Relaxed structures: Fm-3m MgSe(100) on F-43m GaN(110)

6 cells of MgSe(100) on 6 of GaN(110), with [011] along [1-1-1]; the film is strained by +1.0% and −4.8% in the plane and +1.2% along its normal. The learned potential PET-MAD placed the film on the substrate, for up to three pairs of terminations. DFT then relaxed up to 6 Å on each side of the interface, with the rest of the substrate held and the rest of the film rigid, and the same atoms of each slab alone.

The interface (72 Ga, 42 Mg, 72 N and 42 Se atoms), relaxed in r2SCAN+rVV10:
228
Lattice="6.359 4.4965 0 -6.359 8.993 0 0 0 50.4" pbc="T T F"
N 0.003 3.362 6.64
N 3.182 3.362 6.64
N -3.177 7.858 6.64
N 0.003 7.858 6.64
N 3.182 7.858 6.64
N 0.003 12.355 6.64
Ga -1.588 2.466 6.869
Ga 1.592 2.466 6.869
Ga -4.767 6.962 6.869
Ga -1.588 6.962 6.869
Ga 1.592 6.962 6.869
Ga -1.588 11.459 6.869
Ga 0.002 0.015 8.198
Ga -3.177 4.512 8.198
Ga 0.002 4.512 8.198
Ga 3.182 4.512 8.198
N -1.588 5.612 8.238
N 1.591 5.612 8.238
N 4.771 5.612 8.238
Ga -3.177 9.008 8.198
Ga 0.002 9.008 8.198
N -4.768 10.109 8.238
N -1.588 10.109 8.238
N 1.591 10.109 8.238
Ga -1.589 2.258 9.85
Ga 1.591 2.258 9.85
N 0.001 3.382 9.823
N 3.18 3.382 9.823
Ga -4.768 6.754 9.85
Ga -1.589 6.754 9.85
Ga 1.591 6.754 9.85
N -3.179 7.878 9.823
N 0.001 7.878 9.823
N 3.18 7.878 9.823
Ga -1.589 11.251 9.85
N 0.001 12.375 9.823
Ga 0 0 11.416
N 1.59 1.124 11.416
Ga -3.179 4.497 11.416
Ga 0 4.497 11.416
Ga 3.18 4.497 11.416
N -1.59 5.621 11.416
N 1.59 5.621 11.416
N 4.769 5.621 11.416
Ga -3.179 8.993 11.416
Ga 0 8.993 11.416
N -1.59 10.117 11.416
N 1.59 10.117 11.416
Ga -1.59 2.248 13.006
Ga 1.59 2.248 13.006
N 0 3.372 13.006
N 3.179 3.372 13.006
Ga -4.769 6.745 13.006
Ga -1.59 6.745 13.006
Ga 1.59 6.745 13.006
N -3.179 7.869 13.006
N 0 7.869 13.006
N 3.179 7.869 13.006
Ga -1.59 11.241 13.006
N 0 12.365 13.006
Ga 0 0 14.595
N 1.59 1.124 14.595
Ga -3.179 4.497 14.595
Ga 0 4.497 14.595
Ga 3.18 4.497 14.595
N -1.59 5.621 14.595
N 1.59 5.621 14.595
N 4.769 5.621 14.595
Ga -3.179 8.993 14.595
Ga 0 8.993 14.595
N -1.59 10.117 14.595
N 1.59 10.117 14.595
Ga -1.59 2.248 16.185
Ga 1.59 2.248 16.185
N 0 3.372 16.185
N 3.179 3.372 16.185
Ga -4.769 6.745 16.185
Ga -1.59 6.745 16.185
Ga 1.59 6.745 16.185
N -3.179 7.869 16.185
N 0 7.869 16.185
N 3.179 7.869 16.185
Ga -1.59 11.241 16.185
N 0 12.365 16.185
Ga 0 0 17.775
N 1.59 1.124 17.775
Ga -3.179 4.497 17.775
Ga 0 4.497 17.775
Ga 3.18 4.497 17.775
N -1.59 5.621 17.775
N 1.59 5.621 17.775
N 4.769 5.621 17.775
Ga -3.179 8.993 17.775
Ga 0 8.993 17.775
N -1.59 10.117 17.775
N 1.59 10.117 17.775
N -3.18 7.859 19.343
N -0.002 7.857 19.346
Ga -1.588 11.252 19.345
Ga 1.589 2.252 19.374
N -0.001 3.369 19.374
N 3.179 3.375 19.359
Ga -1.586 6.733 19.365
Ga 1.592 6.743 19.361
Ga 4.763 6.744 19.377
N 3.179 7.872 19.372
Ga 1.588 11.236 19.363
N 0.004 12.373 19.365
Ga -0.005 0.015 20.942
Ga 3.169 4.508 20.945
N 1.592 5.63 20.94
Ga -3.184 9.008 20.889
Ga 0.006 8.992 20.915
N -1.585 10.116 20.899
N 1.587 10.116 20.933
N 1.581 1.139 20.983
Ga -3.179 4.498 20.974
Ga 0.011 4.494 20.96
N -1.582 5.609 20.952
N 4.765 5.631 20.977
N 3.17 3.323 22.503
Ga -1.586 6.764 22.53
N -3.197 7.821 22.456
N 0.007 7.852 22.508
Ga -1.583 11.258 22.5
Ga 1.577 2.258 22.622
N -0.018 3.377 22.626
Ga 4.745 6.749 22.613
Ga 1.628 6.773 22.567
N 3.208 7.896 22.594
Ga 1.575 11.212 22.573
N 0.004 12.376 22.553
Ga -3.133 9.133 23.79
Ga -0.016 9.188 23.905
Ga -0.001 0.168 23.99
Ga 3.131 4.469 24.035
Ga -0.004 4.821 23.959
N -1.606 10.115 24.012
N 1.649 5.604 24.055
N 1.575 10.069 24.087
Ga -3.179 4.617 24.156
N 4.722 5.558 24.153
N -1.613 5.768 24.178
N -4.713 10.035 24.234
Mg 4.072 6.076 26.086
Mg -1.853 6.518 26.246
Se 3.177 3.573 26.401
Mg -4.08 9.951 26.388
Se -2.789 3.98 26.523
Se -4.495 7.271 26.909
Se 0.552 6.331 27.081
Se -1.451 9.287 27.052
Se -0.072 1.386 27.243
Mg 1.149 9.004 27.22
Mg -0.747 11.82 27.218
Mg 0.668 3.859 27.432
Mg -4.436 7.313 29.699
Mg 0.736 6.486 29.783
Se 1.303 9.118 29.832
Mg -1.422 9.334 29.834
Se -0.811 12.047 29.811
Mg -0.289 1.203 29.907
Se 3.415 6.084 29.861
Se -3.97 9.92 29.91
Se 0.266 3.848 29.952
Se -1.913 6.744 29.958
Mg 2.956 3.498 30.11
Mg -2.442 4.177 30.057
Se -0.282 1.209 32.673
Se 2.898 3.458 32.673
Mg 0.248 3.832 32.673
Se -2.401 4.207 32.673
Mg 3.428 6.08 32.673
Se 0.778 6.455 32.673
Mg -1.872 6.83 32.673
Se -4.521 7.205 32.673
Mg 1.308 9.078 32.673
Se -1.342 9.453 32.673
Mg -3.991 9.828 32.673
Mg -0.812 12.076 32.673
Mg -0.282 1.209 35.432
Mg 2.898 3.458 35.432
Se 0.248 3.832 35.432
Mg -2.401 4.207 35.432
Se 3.428 6.08 35.432
Mg 0.778 6.455 35.432
Se -1.872 6.83 35.432
Mg -4.521 7.205 35.432
Se 1.308 9.078 35.432
Mg -1.342 9.453 35.432
Se -3.991 9.828 35.432
Se -0.812 12.076 35.432
Se -0.282 1.209 38.19
Se 2.898 3.458 38.19
Mg 0.248 3.832 38.19
Se -2.401 4.207 38.19
Mg 3.428 6.08 38.19
Se 0.778 6.455 38.19
Mg -1.872 6.83 38.19
Se -4.521 7.205 38.19
Mg 1.308 9.078 38.19
Se -1.342 9.453 38.19
Mg -3.991 9.828 38.19
Mg -0.812 12.076 38.19
Se 0.249 3.829 40.906
Se 3.429 6.077 40.906
Se -1.87 6.827 40.906
Se 1.309 9.075 40.906
Se -3.99 9.824 40.906
Se -0.811 12.072 40.906
Mg -0.28 1.208 41.022
Mg 2.9 3.457 41.022
Mg -2.399 4.206 41.022
Mg 0.78 6.454 41.022
Mg -4.519 7.204 41.022
Mg -1.339 9.452 41.022
Mg 0.248 3.834 43.553
Mg 3.428 6.083 43.553
Mg -1.871 6.832 43.553
Mg 1.308 9.08 43.553
Mg -3.991 9.83 43.553
Mg -0.811 12.078 43.553
Se -0.282 1.209 43.781
Se 2.898 3.457 43.781
Se -2.401 4.207 43.781
Se 0.778 6.455 43.781
Se -4.521 7.204 43.781
Se -1.341 9.452 43.781

The strained slab of Fm-3m MgSe(100) alone (42 Mg and 42 Se atoms), relaxed in r2SCAN+rVV10:
84
Lattice="6.359 4.4965 0 -6.359 8.993 0 0 0 30.24" pbc="T T F"
Se -0.282 1.227 6.747
Se 2.897 3.476 6.747
Se -2.402 4.226 6.747
Se 0.778 6.473 6.748
Se -4.522 7.223 6.747
Se -1.342 9.471 6.747
Mg 0.247 3.85 6.998
Mg 3.427 6.099 6.998
Mg -1.872 6.848 6.998
Mg 1.307 9.097 6.998
Mg -3.992 9.846 6.998
Mg -0.812 12.094 6.998
Mg -0.283 1.228 9.53
Mg 2.897 3.476 9.531
Mg -2.402 4.225 9.531
Mg 0.777 6.474 9.53
Mg -4.522 7.223 9.531
Mg -1.342 9.471 9.53
Se 0.247 3.85 9.631
Se 3.427 6.099 9.632
Se -1.873 6.848 9.632
Se 1.307 9.097 9.632
Se -3.992 9.846 9.631
Se -0.813 12.094 9.631
Se -0.284 1.229 12.361
Se 2.896 3.477 12.361
Mg 0.246 3.852 12.361
Se -2.403 4.226 12.361
Mg 3.426 6.1 12.361
Se 0.776 6.475 12.361
Mg -1.873 6.849 12.361
Se -4.523 7.224 12.361
Mg 1.306 9.098 12.361
Se -1.343 9.472 12.361
Mg -3.993 9.847 12.361
Mg -0.813 12.095 12.361
Mg -0.284 1.229 15.12
Mg 2.896 3.477 15.12
Se 0.246 3.852 15.12
Mg -2.403 4.226 15.12
Se 3.426 6.1 15.12
Mg 0.776 6.475 15.12
Se -1.873 6.849 15.12
Mg -4.523 7.224 15.12
Se 1.306 9.098 15.12
Mg -1.343 9.472 15.12
Se -3.993 9.847 15.12
Se -0.813 12.095 15.12
Se -0.284 1.229 17.878
Se 2.896 3.477 17.878
Mg 0.246 3.852 17.878
Se -2.403 4.226 17.878
Mg 3.426 6.1 17.878
Se 0.776 6.475 17.878
Mg -1.873 6.849 17.878
Se -4.523 7.224 17.878
Mg 1.306 9.098 17.878
Se -1.343 9.472 17.878
Mg -3.993 9.847 17.878
Mg -0.813 12.095 17.878
Se 0.248 3.848 20.594
Se 3.427 6.097 20.594
Se -1.872 6.846 20.594
Se 1.307 9.094 20.594
Se -3.992 9.844 20.594
Se -0.812 12.092 20.594
Mg -0.281 1.228 20.71
Mg 2.898 3.476 20.71
Mg -2.401 4.226 20.71
Mg 0.779 6.474 20.71
Mg -4.521 7.223 20.71
Mg -1.341 9.472 20.71
Mg 0.247 3.854 23.241
Mg 3.426 6.102 23.241
Mg -1.873 6.851 23.241
Mg 1.306 9.1 23.241
Mg -3.993 9.849 23.241
Mg -0.813 12.098 23.241
Se -0.283 1.228 23.469
Se 2.896 3.477 23.469
Se -2.403 4.226 23.469
Se 0.776 6.474 23.469
Se -4.523 7.224 23.469
Se -1.343 9.472 23.469
